Monoclinic TeOBr2I2 from first principles

TeOBr2I2 was built from WOBr2I2 (C2/m; itself a constructed crystal) by replacing W by Te.

Method
The geometry is from r2SCAN+rVV10 (our DFT code, 500 eV cutoff) under symmetry constraints. Values from rVV10 (our DFT code) follow a separate relaxation.

Computing times, on virtual CPUs of a shared AMD EPYC server
Method | k-points | One run
r2SCAN+rVV10 (our DFT code) | 9×9×9 | 84 s on 2 CPUs
rVV10 (our DFT code) | 9×9×9 | 96 s on 1 CPU
rMS-RPBEl (VASP) | 9×9×9 | not given
r2SCAN (our DFT code) | 9×9×9 | 1.8 min on 4 CPUs
HSE06 (our DFT code) | 9×9×9 | 54 s on 16 CPUs
One run is the wall time to compute the 6-atom cell from scratch, at fixed geometry with those k-points, plus any analysis of its bands, orbitals and charges, which differs between methods.

The cell's proportions changed by 58% as it relaxed. A machine-learned potential finds that this structure, once disturbed, distorts and gains at least 66 meV per atom. The formation energy's elemental references include the Br2 molecule and the I2 molecule.

Structure
The crystal is monoclinic (C2/m). Its primitive cell in fractional coordinates:
a, b, c = 4.046, 6.012, 8.561 Å; α, β, γ = 67.59°, 103.67°, 109.67°
O 0.5 0 0
Br 0.7482 0.6834 0.813
Br 0.2518 0.3166 0.187
I 0.9216 0.2471 0.5961
I 0.0784 0.7529 0.4039
Te 0 0 0

Te has 2 Br at 2.73, 2 I at 3.18 and 2 O at 2.02 Å.

Properties
Property | r2SCAN+rVV10 | rVV10
Formation energy (eV/atom) | −0.449 | −0.536
Volume per atom (Å³) | 29.98 | 31.11
Bulk modulus (GPa) | n/a | 25
Shear modulus (GPa) | n/a | 13
Highest TO phonon at Γ (cm⁻¹) | 224 | 188

It has no band gap in r2SCAN+rVV10. It has none in HSE06 either.

Stability
At 0 K, r2SCAN+rVV10 finds it unstable, with imaginary vibration at the zone centre (down to 239i cm⁻¹).